Relaxed structures from a DFT study of these cases:
- tricarbonyl(trimethylenemethane)ruthenium adsorbed on a full inhibitor layer of acetylacetone (enol) (bound by Hacac → C5H7O2* + ½ H2; 2.7 per nm²) on bare Co(0001)
- the reaction Ru(tmm)(CO)3 → Ru(tmm)(CO)2* + CO* (Ru(tmm)(CO)3 = tricarbonyl(trimethylenemethane)ruthenium) at a full inhibitor layer of acetylacetone (enol) (bound by Hacac → C5H7O2* + ½ H2; 2.7 per nm²) on bare Co(0001)
- the reaction Ru(tmm)(CO)3 → C7H5O3Ru* + H* (by C-H scission; Ru(tmm)(CO)3 = tricarbonyl(trimethylenemethane)ruthenium) at a full inhibitor layer of acetylacetone (enol) (bound by Hacac → C5H7O2* + ½ H2; 2.7 per nm²) on bare Co(0001)
- the reaction [C5H7O2]* + Ru(tmm)(CO)3 → [C5H7O2]Ru(tmm)(CO)2* + CO (Ru(tmm)(CO)3 = tricarbonyl(trimethylenemethane)ruthenium) at a full inhibitor layer of acetylacetone (enol) (bound by Hacac → C5H7O2* + ½ H2; 2.7 per nm²) on bare Co(0001)
- tricarbonyl(trimethylenemethane)ruthenium adsorbed on a full inhibitor layer of acetylacetone (enol) (bound by Hacac → C5H7O2* + ½ H2; 2.7 per nm²), less one molecule per cell, on bare Co(0001)
- the reaction Ru(tmm)(CO)3 → Ru(tmm)(CO)2* + CO* (Ru(tmm)(CO)3 = tricarbonyl(trimethylenemethane)ruthenium) at a full inhibitor layer of acetylacetone (enol) (bound by Hacac → C5H7O2* + ½ H2; 2.7 per nm²), less one molecule per cell, on bare Co(0001)
- the reaction Ru(tmm)(CO)3 → C7H5O3Ru* + H* (by C-H scission; Ru(tmm)(CO)3 = tricarbonyl(trimethylenemethane)ruthenium) at a full inhibitor layer of acetylacetone (enol) (bound by Hacac → C5H7O2* + ½ H2; 2.7 per nm²), less one molecule per cell, on bare Co(0001)
- the reaction [C5H7O2]* + Ru(tmm)(CO)3 → [C5H7O2]Ru(tmm)(CO)2* + CO (Ru(tmm)(CO)3 = tricarbonyl(trimethylenemethane)ruthenium) at a full inhibitor layer of acetylacetone (enol) (bound by Hacac → C5H7O2* + ½ H2; 2.7 per nm²), less one molecule per cell, on bare Co(0001)

They can include metastable forms and reference structures, such as a clean host or a free molecule. Learned potentials proposed many of the starting structures, and made any amorphous part.

A slab (C27Co112H34O11Ru, net moment 200.6 μB), relaxed in r2SCAN+rVV10 with the first 56 atoms held:
185
Lattice="13.0347 0 0 -6.5174 11.2884 0 0 0 27.5" pbc="T T F"
Co 3.724 0.537 6
Co 10.242 0.537 6
Co -0.466 1.344 6
Co 6.052 1.344 6
Co 1.862 2.15 6
Co 8.38 2.15 6
Co 4.19 2.957 6
Co 10.707 2.957 6
Co 0 3.763 6
Co 6.517 3.763 6
Co 2.328 4.569 6
Co 8.845 4.569 6
Co -1.862 5.375 6
Co 4.655 5.375 6
Co 0.465 6.182 6
Co 6.983 6.182 6
Co -3.724 6.988 6
Co 2.793 6.988 6
Co -1.397 7.794 6
Co 5.121 7.794 6
Co 0.931 8.601 6
Co 7.448 8.601 6
Co -3.259 9.407 6
Co 3.259 9.407 6
Co -0.931 10.213 6
Co 5.586 10.213 6
Co -5.121 11.02 6
Co 1.397 11.02 6
Co 5.121 0.269 8.001
Co 11.638 0.269 8.001
Co 0.931 1.075 8.001
Co 7.448 1.075 8.001
Co 3.259 1.881 8.001
Co 9.776 1.881 8.001
Co -0.931 2.688 8.001
Co 5.586 2.688 8.001
Co 1.397 3.494 8.001
Co 7.914 3.494 8.001
Co 3.724 4.3 8.001
Co 10.242 4.3 8.001
Co -0.465 5.107 8.001
Co 6.052 5.107 8.001
Co 1.862 5.913 8.001
Co 8.38 5.913 8.001
Co -2.328 6.719 8.001
Co 4.19 6.719 8.001
Co 0 7.526 8.001
Co 6.517 7.526 8.001
Co -4.19 8.332 8.001
Co 2.328 8.332 8.001
Co -1.862 9.138 8.001
Co 4.655 9.138 8.001
Co 0.466 9.945 8.001
Co 6.983 9.945 8.001
Co -3.724 10.751 8.001
Co 2.793 10.751 8.001
Co 3.724 0.563 10.037
Co 10.263 0.552 10.038
Co -0.45 1.344 10.016
Co 10.721 2.962 10.036
Co 0.018 3.779 10.015
Co 2.347 4.584 10.046
Co -1.858 5.397 10.033
Co 4.643 5.369 10.038
Co -3.748 7.001 10.049
Co -1.379 7.813 10.045
Co -0.936 10.223 10.042
Co -5.138 11.012 10.019
Co 1.389 11.018 10.015
Co 6.072 1.372 10.054
Co 1.91 2.151 10.053
Co 8.415 2.158 10.078
Co 6.542 3.735 10.06
Co 8.867 4.549 10.093
Co 0.497 6.198 10.103
Co 6.987 6.201 10.055
Co 2.786 6.999 10.074
Co 5.138 7.808 10.079
Co 0.934 8.601 10.083
Co 7.442 8.608 10.106
Co -3.275 9.388 10.059
Co 3.266 9.38 10.069
Co 5.609 10.2 10.11
Co 4.208 2.953 10.152
Co 5.137 0.299 11.911
Co 0.946 1.096 11.922
Co -0.875 2.695 11.928
Co 1.411 3.481 11.92
Co 6.042 5.063 11.884
Co -2.36 6.749 11.915
Co -3.714 10.791 11.897
Co 2.79 10.751 11.883
Co 11.63 0.289 11.99
Co 7.489 1.032 11.961
Co 9.871 1.882 12.04
Co 3.734 4.299 12.039
Co 10.34 4.347 12.024
Co -0.477 5.104 11.98
Co 8.364 5.837 12.006
Co 4.206 6.704 11.95
Co -1.898 9.202 12.002
Co 0.458 9.984 11.978
Co 5.632 2.666 12.145
Co 1.916 5.86 12.091
Co -0.101 7.531 12.098
Co 6.554 7.532 12.082
Co 2.322 8.31 12.088
Co 4.582 9.196 12.123
Co 7.092 10.002 12.119
Co 7.883 3.495 12.151
Co -4.129 8.352 12.201
Co 3.241 1.879 12.262
H 7.973 7.138 12.92
O 8.355 2.018 13.544
C -2.655 8.097 13.524
O 0.727 8.691 13.53
O -0.131 6.117 13.623
O 5.001 7.78 13.556
O 8.455 4.662 13.719
O 5.002 10.544 13.663
C 10.398 3.183 13.802
H -2.267 7.073 13.756
O 3.9 1.628 14.025
C 9.598 2.003 14.032
O 3.882 4.543 14.049
C 9.763 4.507 13.972
C 1.112 5.787 14.026
C 5.214 1.81 14.094
C 2.114 6.816 14.077
C 6.205 7.882 14.11
C 1.837 8.227 14.113
C 6.882 9.153 14.143
C 6.287 10.435 14.053
C 5.772 3.159 14.162
H -1.663 3.131 14.291
H -3.847 10.394 14.342
H -0.659 11.039 14.422
H -0.017 1.239 14.468
H 0.604 3.772 14.548
H 6.744 3.177 14.64
H 6.41 5.831 14.65
H 3.032 6.536 14.575
C -2.275 8.953 14.619
C 4.815 4.083 14.723
H -5.203 9.108 14.658
C 6 0.748 14.838
H 7.057 0.981 14.838
C 0.276 0.28 14.905
H 9.736 0.085 14.969
H 1.356 0.272 15.028
C 1.125 4.629 14.985
C -3.012 10.133 14.988
C 6.587 6.816 15.077
C 9.873 1.132 15.204
C -2.786 5.258 15.173
H -1.704 5.369 15.18
H -3.256 6.237 15.237
C 2.408 9.057 15.212
H 3.495 9.125 15.153
H 1.967 10.049 15.157
H 2.126 4.326 15.264
H 7.642 6.886 15.342
H -2.496 11.001 15.346
H 10.891 1.269 15.558
H -0.846 7.607 15.561
C -1.321 8.581 15.645
H 12.86 0.191 15.901
H 5.645 0.743 15.878
H 0.578 4.936 15.886
H 9.184 1.416 16.009
H 5.995 6.936 15.99
H -0.65 9.364 15.985
H 9.949 4.694 16.065
C 4.834 4.322 16.202
H 2.141 8.616 16.179
H 4.275 5.219 16.467
H 5.849 4.376 16.593
H 4.347 3.459 16.673
Ru -3.25 8.73 16.663
C -5.094 8.991 17.117
O 6.86 9.191 17.46
C -3.028 7.153 17.737
C -2.577 9.976 17.877
O -2.835 6.247 18.417
O -2.158 10.743 18.624

A slab (C27Co112H34O11Ru, net moment 200.5 μB), relaxed in r2SCAN+rVV10 with the first 56 atoms held:
185
Lattice="13.0347 0 0 -6.5174 11.2884 0 0 0 27.5" pbc="T T F"
Co 3.724 0.537 6
Co 10.242 0.537 6
Co -0.466 1.344 6
Co 6.052 1.344 6
Co 1.862 2.15 6
Co 8.38 2.15 6
Co 4.19 2.957 6
Co 10.707 2.957 6
Co 0 3.763 6
Co 6.517 3.763 6
Co 2.328 4.569 6
Co 8.845 4.569 6
Co -1.862 5.375 6
Co 4.655 5.375 6
Co 0.465 6.182 6
Co 6.983 6.182 6
Co -3.724 6.988 6
Co 2.793 6.988 6
Co -1.397 7.794 6
Co 5.121 7.794 6
Co 0.931 8.601 6
Co 7.448 8.601 6
Co -3.259 9.407 6
Co 3.259 9.407 6
Co -0.931 10.213 6
Co 5.586 10.213 6
Co -5.121 11.02 6
Co 1.397 11.02 6
Co 5.121 0.269 8.001
Co 11.638 0.269 8.001
Co 0.931 1.075 8.001
Co 7.448 1.075 8.001
Co 3.259 1.881 8.001
Co 9.776 1.881 8.001
Co -0.931 2.688 8.001
Co 5.586 2.688 8.001
Co 1.397 3.494 8.001
Co 7.914 3.494 8.001
Co 3.724 4.3 8.001
Co 10.242 4.3 8.001
Co -0.465 5.107 8.001
Co 6.052 5.107 8.001
Co 1.862 5.913 8.001
Co 8.38 5.913 8.001
Co -2.328 6.719 8.001
Co 4.19 6.719 8.001
Co 0 7.526 8.001
Co 6.517 7.526 8.001
Co -4.19 8.332 8.001
Co 2.328 8.332 8.001
Co -1.862 9.138 8.001
Co 4.655 9.138 8.001
Co 0.466 9.945 8.001
Co 6.983 9.945 8.001
Co -3.724 10.751 8.001
Co 2.793 10.751 8.001
Co 10.261 0.547 10.031
Co -0.459 1.332 10.015
Co 1.879 2.176 10.04
Co 10.701 2.956 10.021
Co 0.002 3.762 10.046
Co -1.868 5.394 10.042
Co 4.644 5.385 10.023
Co 7.006 6.195 10.045
Co -1.4 7.816 10.034
Co 0.943 8.621 10.01
Co 3.282 9.385 10.033
Co -5.127 11.016 10.033
Co 1.388 11.042 10.002
Co 3.728 0.563 10.074
Co 6.044 1.351 10.089
Co 8.391 2.16 10.085
Co 4.205 2.978 10.096
Co 6.532 3.746 10.062
Co 8.866 4.541 10.1
Co 2.334 4.585 10.116
Co 0.493 6.19 10.056
Co -3.739 6.995 10.086
Co 2.809 6.988 10.114
Co 5.161 7.803 10.118
Co 7.464 8.611 10.068
Co -3.269 9.387 10.084
Co -0.971 10.24 10.051
Co 5.616 10.192 10.113
Co 0.923 1.077 11.915
Co -0.919 2.639 11.916
Co -0.451 5.114 11.942
Co 6.049 5.127 11.882
Co -0.021 7.581 11.89
Co 0.417 9.981 11.898
Co -3.748 10.735 11.921
Co 2.747 10.733 11.866
Co 11.611 0.247 11.989
Co 7.444 1.02 11.984
Co 9.833 1.847 12.02
Co 3.225 1.911 12.035
Co 1.352 3.476 12.037
Co 3.733 4.339 12.03
Co 8.404 5.832 12.014
Co -2.274 6.728 11.98
Co 4.218 6.714 12.025
Co 2.239 8.37 12.013
Co 5.095 0.324 12.103
Co 5.607 2.735 12.081
Co 10.356 4.301 12.051
Co 6.626 7.551 12.111
Co 4.513 9.131 12.129
Co -1.849 9.188 12.059
Co 7.06 9.952 12.119
Co 7.87 3.514 12.151
Co 1.767 5.942 12.183
Co -4.081 8.317 12.201
H 8.003 7.117 12.942
O 8.212 2.013 13.541
C -2.624 8.052 13.539
O 4.961 10.449 13.613
O 4.007 1.147 13.715
O 8.537 4.63 13.742
O 1.026 4.7 13.659
H -2.194 7.019 13.744
O 1.894 7.291 13.666
O 4.606 7.739 13.676
C 10.347 2.996 13.822
C 5.247 1.542 14.025
C 9.469 1.855 13.982
C 9.826 4.365 13.996
C 5.909 7.672 14.011
C 6.226 10.229 14.028
C 5.581 2.963 14.127
O 3.623 4.291 14.053
C 6.709 8.885 14.065
H 11.321 2.852 14.29
H -3.915 10.241 14.423
H 6.022 5.592 14.494
H 0.029 0.98 14.556
H 6.533 3.083 14.639
H 7.658 8.752 14.571
H -0.575 10.862 14.618
C 4.536 3.785 14.721
C -2.317 8.846 14.701
H 2.735 11.173 14.789
C 6.012 0.611 14.942
C 1.143 4.817 14.945
C 6.272 6.554 14.943
C 1.785 7.214 14.937
H 7.051 0.905 15.002
C -6.31 11.278 14.982
C 9.664 0.855 15.07
H -1.528 5.184 15.082
C -3.102 9.985 15.096
C -2.613 5.103 15.155
H -3.05 6.096 15.241
H 7.337 6.546 15.172
H -5.257 11.182 15.226
H 10.714 0.728 15.308
H 1.622 2.793 15.314
H 1.486 9.271 15.279
H 3.141 8.723 15.509
H -2.607 10.85 15.5
H -0.063 3.189 15.607
C 1.422 6.021 15.582
H -0.883 7.496 15.637
C 0.959 3.559 15.727
C -1.391 8.45 15.741
C 2.095 8.46 15.691
H 5.574 0.697 15.947
H 5.703 6.67 15.873
H 6.161 11.188 15.919
H 9.139 1.216 15.964
H 10.18 4.561 16.078
C 4.527 3.949 16.21
H -0.767 9.233 16.161
H 3.874 4.769 16.505
H 5.536 4.106 16.593
H 4.157 3.018 16.658
H 1.413 6.026 16.664
Ru -3.371 8.497 16.685
H 1.159 3.698 16.788
H 1.908 8.363 16.759
C 7.79 8.661 17.041
O 6.69 8.806 17.351
C -3.17 6.9 17.732
C -2.815 9.725 17.976
O -3 5.991 18.415
O -2.48 10.492 18.765

A slab (C20Co112H28O8, net moment 200.7 μB), relaxed in r2SCAN+rVV10 with the first 56 atoms held:
168
Lattice="13.0347 0 0 -6.5174 11.2884 0 0 0 25" pbc="T T F"
Co 3.724 0.537 6
Co 10.242 0.537 6
Co -0.466 1.344 6
Co 6.052 1.344 6
Co 1.862 2.15 6
Co 8.38 2.15 6
Co 4.19 2.957 6
Co 10.707 2.957 6
Co 0 3.763 6
Co 6.517 3.763 6
Co 2.328 4.569 6
Co 8.845 4.569 6
Co -1.862 5.375 6
Co 4.655 5.375 6
Co 0.465 6.182 6
Co 6.983 6.182 6
Co -3.724 6.988 6
Co 2.793 6.988 6
Co -1.397 7.794 6
Co 5.121 7.794 6
Co 0.931 8.601 6
Co 7.448 8.601 6
Co -3.259 9.407 6
Co 3.259 9.407 6
Co -0.931 10.213 6
Co 5.586 10.213 6
Co -5.121 11.02 6
Co 1.397 11.02 6
Co 5.121 0.269 8.001
Co 11.638 0.269 8.001
Co 0.931 1.075 8.001
Co 7.448 1.075 8.001
Co 3.259 1.881 8.001
Co 9.776 1.881 8.001
Co -0.931 2.688 8.001
Co 5.586 2.688 8.001
Co 1.397 3.494 8.001
Co 7.914 3.494 8.001
Co 3.724 4.3 8.001
Co 10.242 4.3 8.001
Co -0.465 5.107 8.001
Co 6.052 5.107 8.001
Co 1.862 5.913 8.001
Co 8.38 5.913 8.001
Co -2.328 6.719 8.001
Co 4.19 6.719 8.001
Co 0 7.526 8.001
Co 6.517 7.526 8.001
Co -4.19 8.332 8.001
Co 2.328 8.332 8.001
Co -1.862 9.138 8.001
Co 4.655 9.138 8.001
Co 0.466 9.945 8.001
Co 6.983 9.945 8.001
Co -3.724 10.751 8.001
Co 2.793 10.751 8.001
Co -0.464 1.328 10.028
Co 1.873 2.176 10.031
Co 10.694 2.963 10.041
Co 0.021 3.76 10.035
Co -1.863 5.372 10.03
Co 4.644 5.381 10.039
Co -3.72 6.987 10.043
Co -1.391 7.803 10.014
Co 0.95 8.615 10.027
Co 7.447 8.603 10.048
Co -3.251 9.428 10.048
Co -0.936 10.236 10.041
Co -5.108 11.01 10.05
Co 1.407 11.038 10.02
Co 3.742 0.555 10.071
Co 10.266 0.553 10.062
Co 6.058 1.338 10.09
Co 8.395 2.163 10.111
Co 4.214 2.975 10.078
Co 6.544 3.747 10.058
Co 2.344 4.587 10.146
Co 8.863 4.563 10.126
Co 0.504 6.194 10.053
Co 7.008 6.203 10.054
Co 2.799 6.993 10.117
Co 5.144 7.804 10.113
Co 3.287 9.389 10.06
Co 5.608 10.198 10.128
Co 0.92 1.079 11.908
Co -0.907 2.671 11.911
Co -0.472 5.136 11.9
Co 6.056 5.106 11.885
Co -2.309 6.736 11.934
Co -0.046 7.561 11.913
Co -4.126 8.338 11.944
Co -1.844 9.14 11.949
Co 0.447 9.96 11.915
Co 2.768 10.738 11.904
Co 11.639 0.277 12.04
Co 7.459 1.018 12.016
Co 3.2 1.919 11.971
Co 5.602 2.678 12.04
Co 8.399 5.941 12.042
Co 4.198 6.659 12.015
Co 2.256 8.376 12.041
Co -3.703 10.745 12.015
Co 5.15 0.275 12.1
Co 9.85 1.863 12.075
Co 1.349 3.487 12.059
Co 7.853 3.529 12.15
Co 3.764 4.28 12.061
Co 10.357 4.307 12.078
Co 6.606 7.517 12.078
Co 7.099 9.943 12.074
Co 1.77 5.93 12.209
Co 4.564 9.162 12.157
O 3.666 0.79 13.564
O 8.241 2.075 13.57
O 4.879 7.712 13.589
O 1.204 4.669 13.72
O 8.585 4.777 13.662
O 2.115 7.251 13.69
O 5.282 10.411 13.66
C 4.931 0.984 14.005
C 9.495 1.965 14.044
C 10.327 3.146 14.013
C 9.868 4.519 14.003
C 6.145 7.594 14.037
C 6.999 8.758 14.021
C 6.565 10.14 13.994
C 5.435 2.375 14.077
O 3.783 4.104 14.09
H 0.536 0.861 14.528
H -1.726 3.003 14.457
H 7.973 8.601 14.478
H 6.392 2.346 14.599
H 5.994 5.548 14.617
H -2.695 6.538 14.552
C 4.58 3.385 14.71
H 2.783 11.226 14.678
H -1.406 10.261 14.752
C -2.52 5.521 14.917
C -5.815 11.136 14.907
C 9.728 0.876 15.038
C 1.308 4.801 14.993
H -1.443 5.362 14.987
C 6.392 6.485 15.007
C 1.974 7.191 14.959
H -4.741 10.967 14.979
C -1.1 11.272 15.024
H 6.505 0.02 15.097
H 10.789 0.72 15.218
H 7.455 6.352 15.199
H 1.757 2.783 15.434
H 3.221 8.841 15.404
H 1.503 9.206 15.362
H 0.063 3.187 15.62
C 1.602 6.014 15.62
C 2.236 8.463 15.693
C 1.077 3.56 15.793
H -2.955 5.434 15.922
H 5.875 6.714 15.949
H -6.259 11.063 15.91
H 4.995 0.231 16.009
H 9.237 1.147 15.983
C 4.702 3.582 16.195
H 5.748 3.756 16.459
H 4.089 4.42 16.525
H 4.397 2.667 16.713
H 1.576 6.037 16.701
H 2.173 8.344 16.773
H 1.221 3.72 16.86

A slab (C20Co112H28O8, net moment 200.9 μB), relaxed in r2SCAN+rVV10 with the first 56 atoms held:
168
Lattice="13.0347 0 0 -6.5174 11.2884 0 0 0 25" pbc="T T F"
Co 3.724 0.537 6
Co 10.242 0.537 6
Co -0.466 1.344 6
Co 6.052 1.344 6
Co 1.862 2.15 6
Co 8.38 2.15 6
Co 4.19 2.957 6
Co 10.707 2.957 6
Co 0 3.763 6
Co 6.517 3.763 6
Co 2.328 4.569 6
Co 8.845 4.569 6
Co -1.862 5.375 6
Co 4.655 5.375 6
Co 0.465 6.182 6
Co 6.983 6.182 6
Co -3.724 6.988 6
Co 2.793 6.988 6
Co -1.397 7.794 6
Co 5.121 7.794 6
Co 0.931 8.601 6
Co 7.448 8.601 6
Co -3.259 9.407 6
Co 3.259 9.407 6
Co -0.931 10.213 6
Co 5.586 10.213 6
Co -5.121 11.02 6
Co 1.397 11.02 6
Co 5.121 0.269 8.001
Co 11.638 0.269 8.001
Co 0.931 1.075 8.001
Co 7.448 1.075 8.001
Co 3.259 1.881 8.001
Co 9.776 1.881 8.001
Co -0.931 2.688 8.001
Co 5.586 2.688 8.001
Co 1.397 3.494 8.001
Co 7.914 3.494 8.001
Co 3.724 4.3 8.001
Co 10.242 4.3 8.001
Co -0.465 5.107 8.001
Co 6.052 5.107 8.001
Co 1.862 5.913 8.001
Co 8.38 5.913 8.001
Co -2.328 6.719 8.001
Co 4.19 6.719 8.001
Co 0 7.526 8.001
Co 6.517 7.526 8.001
Co -4.19 8.332 8.001
Co 2.328 8.332 8.001
Co -1.862 9.138 8.001
Co 4.655 9.138 8.001
Co 0.466 9.945 8.001
Co 6.983 9.945 8.001
Co -3.724 10.751 8.001
Co 2.793 10.751 8.001
Co -0.463 1.349 10.036
Co 0.015 3.755 10.041
Co -1.861 5.372 10.034
Co 6.993 6.209 10.035
Co -3.708 6.994 10.024
Co -1.382 7.792 10.018
Co 0.957 8.601 10.024
Co -3.245 9.421 10.036
Co -0.927 10.228 10.026
Co -5.099 11.015 10.041
Co 1.401 11.041 10.033
Co 3.759 0.555 10.122
Co 10.264 0.556 10.052
Co 6.059 1.36 10.085
Co 1.895 2.165 10.075
Co 8.398 2.153 10.087
Co 4.198 2.952 10.106
Co 10.708 2.971 10.067
Co 6.525 3.742 10.06
Co 2.333 4.58 10.127
Co 8.859 4.559 10.062
Co 4.649 5.381 10.059
Co 0.506 6.179 10.053
Co 2.801 6.982 10.131
Co 5.125 7.805 10.111
Co 7.445 8.602 10.064
Co 3.288 9.39 10.07
Co 5.613 10.201 10.122
Co 0.891 1.077 11.905
Co -0.494 5.14 11.909
Co 6.115 5.106 11.913
Co 8.419 5.91 11.929
Co -2.33 6.721 11.947
Co -0.034 7.534 11.921
Co -4.132 8.33 11.939
Co -1.832 9.128 11.924
Co 0.492 9.919 11.913
Co 2.774 10.741 11.911
Co 11.617 0.276 12.016
Co 7.468 1.041 12.045
Co -0.931 2.703 11.986
Co 1.323 3.473 12.042
Co 7.919 3.543 12.032
Co 3.787 4.327 12.034
Co 10.274 4.322 12.047
Co 2.287 8.377 12.047
Co -3.715 10.728 12.018
Co 5.236 0.193 12.082
Co 9.823 1.862 12.058
Co 5.622 2.673 12.094
Co 4.257 6.664 12.066
Co 6.605 7.528 12.06
Co 7.099 9.969 12.075
Co 3.159 1.841 12.154
Co 1.795 5.915 12.185
Co 4.606 9.174 12.167
O 8.331 2.286 13.564
O 4.038 2.992 13.566
O 2.429 7.187 13.637
O 5.155 7.738 13.602
O 3.295 0.379 13.689
O 1.773 4.552 13.699
O 5.154 10.473 13.684
C 10.559 3.094 13.884
C 4.586 0.102 13.982
C 5.545 1.185 14.018
C 9.568 2.014 14.013
C 6.455 10.359 14.027
C 5.204 2.585 14.096
H -1.462 2.749 14.146
C 6.42 7.798 14.057
C 7.079 9.078 14.084
H 6.484 0.943 14.505
H 0.224 1.152 14.453
H -0.668 4.941 14.521
H -4.969 9.066 14.538
H -2.243 9.325 14.495
H 6.698 5.741 14.568
C 10.267 4.345 14.659
H 9.049 0.102 14.81
C 0.463 0.178 14.891
C 2.531 7.076 14.914
C -1.714 10.203 14.88
H 1.542 0.112 15.017
C 2.014 4.647 14.956
H -1.799 6.226 15.003
C 6.887 6.727 14.982
H -0.655 9.959 14.962
C 9.646 0.977 15.081
H 6.86 3.493 15.141
H 5.342 4.434 15.107
O 9.154 4.617 15.092
C -1.569 5.164 15.095
C 5.771 3.436 15.182
H 7.959 6.798 15.16
H 3.609 8.88 15.205
H 10.67 0.656 15.254
H 2.322 2.573 15.266
H 1.89 8.985 15.537
C 2.383 5.851 15.568
C 2.771 8.345 15.658
H 0.747 3.162 15.778
C 1.815 3.405 15.759
H -0.021 0.116 15.875
H 6.361 6.815 15.942
H -2.108 10.43 15.88
H 9.24 1.412 16.004
H 5.486 3.015 16.155
H -1.388 4.949 16.155
H 2.516 5.841 16.641
H 2.949 8.176 16.718
H 2.17 3.516 16.782

A slab (C26Co112H34O10Ru, net moment 200.5 μB), relaxed in r2SCAN+rVV10 with the first 56 atoms held:
183
Lattice="13.0347 0 0 -6.5174 11.2884 0 0 0 27.5" pbc="T T F"
Co 3.724 0.537 6
Co 10.242 0.537 6
Co -0.466 1.344 6
Co 6.052 1.344 6
Co 1.862 2.15 6
Co 8.38 2.15 6
Co 4.19 2.957 6
Co 10.707 2.957 6
Co 0 3.763 6
Co 6.517 3.763 6
Co 2.328 4.569 6
Co 8.845 4.569 6
Co -1.862 5.375 6
Co 4.655 5.375 6
Co 0.465 6.182 6
Co 6.983 6.182 6
Co -3.724 6.988 6
Co 2.793 6.988 6
Co -1.397 7.794 6
Co 5.121 7.794 6
Co 0.931 8.601 6
Co 7.448 8.601 6
Co -3.259 9.407 6
Co 3.259 9.407 6
Co -0.931 10.213 6
Co 5.586 10.213 6
Co -5.121 11.02 6
Co 1.397 11.02 6
Co 5.121 0.269 8.001
Co 11.638 0.269 8.001
Co 0.931 1.075 8.001
Co 7.448 1.075 8.001
Co 3.259 1.881 8.001
Co 9.776 1.881 8.001
Co -0.931 2.688 8.001
Co 5.586 2.688 8.001
Co 1.397 3.494 8.001
Co 7.914 3.494 8.001
Co 3.724 4.3 8.001
Co 10.242 4.3 8.001
Co -0.465 5.107 8.001
Co 6.052 5.107 8.001
Co 1.862 5.913 8.001
Co 8.38 5.913 8.001
Co -2.328 6.719 8.001
Co 4.19 6.719 8.001
Co 0 7.526 8.001
Co 6.517 7.526 8.001
Co -4.19 8.332 8.001
Co 2.328 8.332 8.001
Co -1.862 9.138 8.001
Co 4.655 9.138 8.001
Co 0.466 9.945 8.001
Co 6.983 9.945 8.001
Co -3.724 10.751 8.001
Co 2.793 10.751 8.001
Co 10.258 0.555 10.048
Co -0.466 1.343 10.019
Co 1.894 2.145 10.039
Co 0.005 3.778 10.016
Co 2.345 4.582 10.044
Co 8.856 4.56 10.048
Co -1.847 5.363 10.048
Co 4.656 5.381 10.048
Co 6.984 6.208 10.041
Co -3.712 6.992 10.011
Co -1.355 7.785 10.043
Co -3.25 9.417 10.021
Co -5.11 11.011 10.042
Co 1.399 11.024 10.045
Co 3.754 0.548 10.109
Co 6.062 1.357 10.081
Co 8.389 2.155 10.081
Co 4.207 2.944 10.108
Co 10.685 2.968 10.08
Co 6.523 3.742 10.067
Co 0.5 6.191 10.128
Co 2.804 6.997 10.079
Co 5.129 7.812 10.104
Co 0.946 8.592 10.104
Co 7.439 8.601 10.066
Co 3.277 9.384 10.084
Co -0.915 10.233 10.051
Co 5.605 10.202 10.115
Co 0.892 1.09 11.906
Co -0.922 2.696 11.911
Co 1.368 3.501 11.899
Co 6.103 5.095 11.921
Co 8.388 5.911 11.924
Co -2.377 6.728 11.914
Co -4.154 8.331 11.935
Co -1.877 9.134 11.902
Co 2.796 10.751 11.909
Co 11.611 0.309 12.009
Co 7.488 1.055 12.018
Co 7.931 3.547 12.028
Co 3.744 4.314 11.996
Co -0.488 5.095 12.015
Co 4.245 6.675 12.015
Co 0.484 9.963 12.003
Co -3.72 10.721 11.994
Co 5.207 0.233 12.085
Co 3.143 1.866 12.126
Co 9.82 1.881 12.077
Co 5.639 2.678 12.116
Co 10.253 4.358 12.063
Co 1.959 5.859 12.086
Co 6.596 7.525 12.071
Co 2.358 8.299 12.093
Co 7.086 9.98 12.068
Co -0.124 7.507 12.154
Co 4.61 9.18 12.165
O 3.402 0.394 13.613
O 8.522 2.379 13.58
O 3.915 3.045 13.553
O 5.165 7.766 13.606
O 0.724 8.692 13.56
O -0.006 6.066 13.668
O 5.207 10.512 13.66
C 4.672 0.203 14.019
C 5.559 1.348 14.021
C 9.787 2.504 14.03
C 1.276 5.809 14.003
C 6.501 10.396 14.019
C 5.108 2.72 14.081
C 10.348 3.873 14.088
C 2.229 6.896 14.051
C 6.421 7.836 14.077
C 1.897 8.298 14.083
C 7.103 9.105 14.078
H -1.599 3.874 14.23
H 0.33 1.195 14.411
H 6.507 1.184 14.527
H 0.97 3.744 14.51
H -2.583 6.681 14.539
H 3.169 6.656 14.536
H -4.944 9.08 14.532
H 6.8 5.795 14.624
H -2.079 9.439 14.594
H 9.942 0.508 14.835
H 2.264 10.239 14.839
C 0.542 0.217 14.86
C 1.476 4.629 14.911
H 1.617 0.118 14.984
H 2.53 4.393 15.04
H 5.237 4.634 14.959
C 6.867 6.793 15.042
C -1.615 10.358 14.968
C 10.201 1.532 15.086
C 5.605 3.627 15.146
C 9.758 4.739 15.097
C 2.501 9.208 15.099
H -0.552 10.176 15.117
H 6.692 3.627 15.21
H 3.581 9.086 15.159
H 11.275 1.584 15.252
H 7.9 6.963 15.337
C -2.601 6.039 15.428
O 8.732 4.382 15.711
H -1.555 5.881 15.7
H 0.061 0.186 15.845
H 1.039 4.857 15.891
H 6.242 6.842 15.942
H -2.067 10.609 15.935
H 9.697 1.827 16.016
H 5.207 3.293 16.113
H 2.067 8.994 16.084
H -3.13 6.537 16.237
O 7.033 1.417 17.431
C 7.525 2.455 17.556
H -1.866 3.669 17.683
Ru 8.351 4.103 17.896
C 6.75 5.071 18.06
H -2.508 6.005 18.233
O 5.766 5.639 18.265
C 10.408 3.325 18.378
H 10.449 2.276 18.646
C 9.749 5.607 18.873
C 9.855 4.255 19.307
H 9.25 6.321 19.516
C 8.688 3.765 19.997
H 8.662 2.722 20.29
H 8.156 4.442 20.654
